Relaxed structures: amorphous Al54Mg36Si10 oxide

A learned potential made each cell by melting and quenching, and set its density. DFT then relaxed only the atoms.

A cell of the glass (Al18Mg12O45Si3), relaxed in r2SCAN:
78
Lattice="9.7559 0 0 0 9.7559 0 0 0 9.7559" pbc="T T T"
O 5.858 5.539 0.012
Al 9.647 6.169 0.071
Si 7.713 9.524 0.149
Mg 1.36 0.272 0.256
Mg 4.04 1.851 0.79
O 9.179 9.363 0.846
O 3.507 9.719 0.782
O 6.61 0.607 1.045
O 7.903 2.922 1.008
O 1.713 2.114 1.072
Mg 0.073 3.345 1.255
O 3.221 4.765 1.407
Al 4.753 5.728 1.404
O 4.367 7.391 1.376
O 8.964 6.711 1.628
Si 6.887 2.001 1.874
O 5.431 2.722 1.962
Al 3.106 8.406 2.108
Al 0.274 8.079 2.195
O 1.527 9.459 2.3
O 1.852 7.035 2.369
Al 1.864 1.394 2.671
Al 2.05 5.305 2.69
O 0.482 4.471 2.832
O 5.117 5.547 3.132
O 7.385 1.493 3.342
Mg 7.861 6.825 3.439
Mg 4.584 3.623 3.535
O 3.286 1.874 3.617
O 9.192 8.365 3.749
O 3.859 8.531 3.709
O 0.745 2.012 3.87
Al 4.743 7.029 4.115
Mg 9.281 0.55 4.343
O 2.754 4.444 4.257
Al 9.661 4.744 4.5
O 6.382 7.432 4.523
Al 1.993 2.865 4.842
O 0.733 6.298 4.774
Mg 3.846 0.336 4.858
Al 6.643 1.416 4.947
O 7.961 4.862 4.858
O 5.733 2.934 5.233
Al 0.202 7.909 5.524
O 5.722 0.072 5.617
O 3.803 6.529 5.553
O 1.003 9.553 5.595
O 8.167 1.328 5.75
Al 2.16 5.662 5.84
O 0.846 4.014 5.857
Al 6.875 4.119 6.047
Al 6.72 8.28 6.029
O 2.792 1.879 6.187
O 8.412 8.137 6.299
Al 1.483 0.846 6.909
O 1.404 7.124 6.867
Mg 4.17 3.235 7.014
O 5.616 4.765 7.097
Al 4.469 6.199 7.18
O 3.009 4.897 7.335
Al 8.43 1.649 7.414
O 5.957 7.307 7.366
O 7.731 3.316 7.481
O 0.373 1.938 7.744
Mg 9.631 4.11 7.752
Si 2.019 7.802 8.203
O 1.946 9.455 8.171
O 3.592 7.382 8.338
O 7.75 0.541 8.502
O 8.437 5.877 8.576
Al 6.902 6.655 8.768
O 4.354 2.944 8.954
Mg 6.287 3.747 9.043
Mg 2.694 4.232 9.312
O 0.707 4.571 9.542
O 1.122 7.417 9.491
Mg 4.789 8.492 9.636
O 6.854 8.152 9.695

A cell of the glass (Al18Mg12O47Si4), relaxed in r2SCAN:
81
Lattice="9.9123 0 0 0 9.9123 0 0 0 9.9123" pbc="T T T"
Al 8.387 9.728 0.141
O 0.145 9.166 0.219
Si 4.461 1.178 0.458
O 3.674 5.559 0.62
Al 7.336 2.423 0.689
O 2.249 8.087 0.704
O 0.978 1.693 0.8
O 7.516 6.645 1.078
Al 1.54 0.024 1.176
O 5.871 1.494 1.302
O 5.197 7.601 1.371
O 3.292 0.614 1.45
Mg 4.637 3.984 1.526
Al 3.52 7.137 1.471
O 8.34 3.263 1.817
O 7.858 9.656 1.779
Mg 0.393 2.991 2.114
Si 6.265 6.603 2.104
O 5.756 5.174 2.604
Mg 8.451 8.008 2.63
O 3.6 3.219 2.979
O 1.165 9.554 2.952
Mg 6.529 0.449 3.065
O 2.994 7.083 3.14
O 0.005 6.897 3.159
Mg 3.5 1.266 3.357
O 1.189 4.177 3.444
Al 1.391 7.828 3.424
O 6.807 7.229 3.495
Al 8.105 3.028 3.57
O 9.558 2.026 3.713
O 4.783 9.892 3.89
Al 9.877 0.423 4.14
O 6.735 2.133 4.078
Si 2.577 3.734 4.145
O 8.222 4.628 4.226
O 8.486 9.289 4.298
Al 6.842 5.669 4.495
Mg 0.046 5.421 4.561
Al 3.213 6.64 4.896
O 2.557 2.303 5.002
O 2.933 4.965 5.121
O 1.659 7.546 5.192
O 5.718 4.82 5.48
Al 4.737 9.241 5.478
O 0.882 0.218 5.635
Mg 5.89 2.945 5.592
O 4.442 7.495 5.743
Al 7.74 8.544 5.678
O 7.402 6.808 5.836
O 6.335 9.43 6.211
Al 2.11 1.286 6.398
Al 0.877 8.554 6.428
O 3.521 0.164 6.494
O 9.764 5.457 6.626
O 9.112 8.26 6.794
Mg 5.625 6.137 6.906
Al 8.523 6.61 7.304
O 5.904 2.297 7.404
O 1.303 1.877 7.809
Mg 6.324 0.47 7.918
O 1.694 8.495 7.94
O 4.498 4.745 8.039
Mg 3.559 8.908 8.113
Al 0.58 5.152 8.187
O 7.13 6.112 8.28
O 2.132 5.847 8.474
Al 5.318 3.341 8.627
O 4.462 7.203 8.583
Si 3.664 5.809 8.904
O 7.315 9.049 8.909
O 9.633 6.566 8.959
O 4.705 0.172 9.147
Al 0.259 2.197 9.156
O 9.795 3.93 9.218
Al 0.948 7.786 9.352
O 8.439 1.538 9.488
Mg 6.327 7.535 9.472
O 4.139 2.692 9.831
O 6.545 3.781 9.823
Mg 8.09 5.153 9.798

A cell of the glass (Al18Mg12O45Si3), relaxed in r2SCAN:
78
Lattice="9.7559 0 0 0 9.7559 0 0 0 9.7559" pbc="T T T"
O 3.395 2.853 0.008
O 4.499 5.235 0.072
Mg 6.198 8.785 0.099
O 0.934 7.846 0.184
O 9.387 3.103 0.516
Mg 5.096 1.808 0.59
Al 9.188 8.421 0.836
Si 3.792 4.086 1.011
Mg 6.166 6.276 1.029
Mg 2.709 7.759 1.057
O 7.051 4.538 1.321
O 8.138 7.203 1.639
O 5.875 0.369 1.683
O 4.799 7.694 1.7
O 2.639 4.898 1.793
O 9.445 9.684 2.038
O 4.876 3.384 2.051
O 2.831 9.497 2.103
Al 9.519 3.052 2.239
Mg 7.635 0.529 2.596
Al 4.572 9.243 2.553
Al 1.255 0.254 2.757
Al 8.995 6.24 2.845
O 1.098 2.044 2.897
O 7.907 2.556 2.929
Al 6.507 3.832 2.877
O 0.093 4.659 2.872
O 0.963 6.954 2.909
Al 1.828 5.333 3.293
O 7.192 5.413 3.667
O 4.76 0.009 4.242
O 1.116 9.37 4.399
O 7.326 0.502 4.537
O 6.033 3.133 4.55
Al 1.328 2.564 4.577
O 2.149 4.068 4.574
O 2.601 6.479 4.632
O 8.948 6.882 4.639
Al 1.094 7.607 4.638
Al 7.645 2.209 4.823
Mg 4.316 1.815 5.001
Si 7.417 6.375 4.973
O 6.278 7.539 4.95
O 9.422 2.573 5.139
Al 6.105 9.267 5.418
O 2.377 1.546 5.537
Mg 4.294 7.089 5.47
Al 1.533 0.022 6.197
Mg 2.394 5.101 6.207
Mg 5.824 4.052 6.37
O 7.185 5.568 6.368
O 1.513 7.988 6.362
O 4.586 8.692 6.547
O 7.556 2.5 6.731
O 4.326 5.491 6.764
O 4.814 2.332 6.908
Al 9.371 2.27 6.886
O 9.684 0.512 7.041
O 6.88 9.746 7.039
O 1.035 3.061 7.537
O 8.847 7.509 7.557
O 2.596 0.254 7.741
Al 6.237 1.558 7.723
Al 8.418 9.196 7.739
Mg 2.875 2.213 7.882
Al 7.671 6.286 7.982
Si 3.934 9.125 7.958
Mg 1.044 7.33 8.105
O 2.054 5.577 8.167
Al 3.828 6.018 8.408
O 8.48 4.876 8.646
O 4.985 0.316 8.817
O 3.553 7.758 8.796
O 6.389 6.973 8.94
Mg 0.663 4.299 8.978
O 6.62 2.451 9.217
O 8.106 9.295 9.467
Al 7.778 3.683 9.755

A cell of the glass (Al18Mg12O45Si3), relaxed in r2SCAN:
78
Lattice="9.7559 0 0 0 9.7559 0 0 0 9.7559" pbc="T T T"
O 8.081 4.373 0.379
O 3.366 8.337 0.536
O 2.311 1.34 0.864
O 0.339 8.418 0.926
Al 7.504 1.109 1.239
O 9.283 1.752 1.273
O 7.63 9.059 1.298
O 5.137 0.372 1.432
Mg 5.321 8.182 1.406
O 6.006 5.281 1.607
Al 1.965 8.384 1.556
O 1.057 4.387 1.904
Al 7.705 4.927 1.973
Al 8.891 8.072 2.206
Al 0.038 3.05 2.447
Al 2.483 1.428 2.632
O 8.361 6.431 2.564
O 1.782 7.078 2.681
O 6.749 1.707 2.818
Si 5.267 0.976 2.946
O 2.259 9.494 2.931
O 4.056 2.052 3.125
Al 5.081 5.453 3.1
O 5.074 7.207 3.141
Al 1.868 5.418 3.172
O 8.428 3.852 3.264
O 3.484 4.804 3.374
O 1.118 2.147 3.552
O 9.478 8.456 3.848
O 5.282 9.649 4.134
Al 1.55 8.413 4.171
Mg 8.918 5.694 4.392
O 5.913 4.587 4.498
Mg 7.219 2.68 4.587
Al 4.651 8.07 4.619
O 1.071 5.549 4.733
Mg 3.968 3.57 4.876
O 2.972 7.76 5.007
Al 0.642 1.613 5.224
O 8.633 1.327 5.351
Mg 8.693 9.05 5.575
O 1.233 9.729 5.615
O 3.524 1.952 5.849
O 5.595 7.38 6.04
O 7.823 5.754 6.07
Mg 2.43 6.21 6.139
O 0.967 2.966 6.244
Al 5.957 5.479 6.16
O 6.085 2.114 6.308
O 4.113 5.05 6.379
O 0.002 7.759 6.719
Si 4.632 1.621 6.933
Mg 7.648 1.348 7.189
Al 1.287 8.885 7.206
Al 8.915 6.349 7.346
O 7.488 9.176 7.351
Si 0.293 3.539 7.548
Al 5.879 8.46 7.463
O 4.737 0.066 7.558
O 8.486 3.109 7.607
O 2.509 7.727 7.674
O 0.465 5.16 7.752
O 6.174 4.632 8.087
Mg 4.185 4.273 8.194
O 0.523 0.225 8.449
O 4.265 2.359 8.375
O 8.179 6.867 8.814
O 1.003 3.022 8.936
Al 7.306 3.444 8.883
O 5.357 7.47 8.92
Al 3.535 7.193 8.967
Mg 8.742 8.676 9.113
O 3.131 5.523 9.29
O 7.068 1.765 9.402
Mg 6.623 5.975 9.459
Mg 4.027 0.822 9.599
Al 0.805 1.446 9.722
Mg 1.358 4.83 9.75

A cell of the glass (Al18Mg12O47Si4), relaxed in r2SCAN:
81
Lattice="9.9123 0 0 0 9.9123 0 0 0 9.9123" pbc="T T T"
O 8.144 4.916 0.066
O 3.016 1.007 0.156
Al 7.148 3.498 0.383
O 1.775 8.136 0.436
Al 9.12 1.336 0.556
O 4.767 6.355 0.557
O 0.348 2.53 0.936
O 0.954 5.663 1.275
O 6.795 7.974 1.417
O 5.215 1.114 1.489
Si 1.033 7.315 1.625
O 9.307 7.719 1.625
Si 3.596 1.371 1.709
Mg 8.76 5.776 1.675
O 8.194 0.499 1.813
Si 5.687 6.8 1.829
O 7.006 3.013 2.099
O 3.217 2.887 2.213
Mg 1.116 3.711 2.171
O 6.781 5.677 2.392
Al 8.01 8.794 2.596
O 2.971 0.32 2.736
Al 6.769 1.282 2.663
O 4.748 7.298 3.052
O 1.605 7.445 3.128
Al 7.305 4.271 3.308
O 9.076 4.578 3.315
O 6.573 9.602 3.513
Al 3.382 3.44 3.94
Mg 3.142 6.41 3.906
O 1.748 4.121 3.999
O 4.337 4.842 4.237
O 8.788 8.764 4.221
Al 2.847 0.536 4.447
O 7.509 1.78 4.433
Mg 5.439 8.372 4.552
Al 0.236 4.582 4.782
Mg 0.593 8.036 4.792
O 3.782 2.001 4.851
O 6.822 4.272 4.969
Al 7.766 0.077 5.065
O 1.238 0.453 5.074
O 3.841 9.343 5.42
Al 5.385 5.254 5.603
O 0.356 6.128 5.573
Al 7.808 2.995 5.842
O 9.671 3.087 5.759
O 2.818 6.766 5.794
O 5.688 6.95 5.965
O 6.445 9.382 6.091
Mg 5.021 1.039 6.2
Al 0.478 1.448 6.279
O 8.821 0.67 6.588
Al 3.275 8.203 6.66
O 6.667 2.013 6.979
O 4.879 4.433 7.057
Al 1.422 6.444 7.069
O 7.679 4.228 7.35
O 1.577 8.297 7.284
Al 6.177 8.092 7.36
O 1.465 1.346 7.836
Al 6.118 3.487 7.782
O 4.152 1.501 7.919
O 4.412 8.368 8.049
Al 7.825 0.863 8.094
O 0.101 5.793 8.145
O 7.426 7.11 8.235
Al 8.303 5.568 8.297
O 2.627 6 8.433
Si 2.772 1.937 8.656
O 6.649 9.571 8.652
Mg 1.087 9.34 8.832
Mg 4.118 4.794 8.909
O 2.619 3.459 9.071
O 9.21 9.897 9.262
Mg 5.028 0.416 9.376
O 7.862 2.103 9.435
O 5.65 3.628 9.443
Mg 1.245 4.842 9.352
Mg 3.409 7.388 9.513
Mg 7.868 8.394 9.699

A cell of the glass (Al18Mg12O45Si3), relaxed in r2SCAN:
78
Lattice="9.7559 0 0 0 9.7559 0 0 0 9.7559" pbc="T T T"
Al 7.004 6.755 0.138
O 1.825 9.709 0.21
Al 4.6 4.926 0.296
Al 2.062 6.301 0.371
Mg 3.821 9.213 0.37
O 4.087 1.439 0.58
Al 5.693 2.125 0.668
O 1.438 2.705 0.843
O 8.137 3.021 0.755
O 6.647 8.161 1.046
O 3.332 5.527 1.342
O 0.808 7.265 1.271
O 5.503 3.816 1.396
O 7.866 5.843 1.373
Al 0.824 9.077 1.49
O 9.011 9.705 1.501
Al 8.372 1.508 1.609
O 6.608 1.167 1.854
O 0.395 4.664 1.891
Al 9.389 6.219 2.091
Mg 7.317 4.165 2.24
O 4.326 8.951 2.22
Si 1.01 3.227 2.316
Al 6.091 9.223 2.257
O 9.611 2.191 2.879
Mg 4.078 4.119 2.94
O 1.47 9.311 3.141
O 2.217 3.425 3.346
Al 3.212 9.101 3.532
O 9.429 6.682 3.773
O 8.04 4.462 4.001
O 6.273 9.463 4.041
O 5.398 2.783 4.153
Mg 0.326 0.848 4.258
O 2.962 7.617 4.448
O 3.584 0.701 4.521
O 4.619 5.249 4.474
Al 5.297 1.103 4.647
Mg 0.999 7.855 4.616
Si 8.758 5.581 4.843
Mg 1.65 3.742 5.162
O 9.361 9.094 5.277
Al 4.011 6.587 5.367
Mg 6.994 8.304 5.415
Al 5.022 3.838 5.521
O 0.817 2.049 5.771
O 0.313 5.16 5.767
O 7.778 6.482 5.809
O 3.364 3.464 6.097
O 5.308 1.202 6.414
Mg 3.236 1.305 6.414
O 5.379 7.302 6.381
O 6.17 4.345 6.803
O 3.184 6.305 6.886
Al 9.068 9.073 6.996
O 2.776 9.214 7.132
O 7.369 9.232 7.13
Al 6.525 6.051 7.201
Si 0.548 2.038 7.378
Mg 9.701 6.002 7.612
Mg 2.799 4.566 7.668
Al 3.906 7.83 7.683
O 0.323 7.859 7.736
Al 6.016 0.378 7.805
O 0.166 0.559 7.883
O 9.248 3.156 7.887
O 2.039 2.254 8.005
Mg 7.287 3.249 8.034
O 7.874 6.142 8.401
Al 1.584 8.917 8.389
O 4.978 8.968 8.553
O 6.387 1.768 8.838
O 1.237 5.237 8.93
O 3.8 3.754 9.078
O 5.534 6.043 9.084
O 2.826 7.577 9.164
Al 2.826 2.353 9.596
Mg 9.739 3.896 9.723
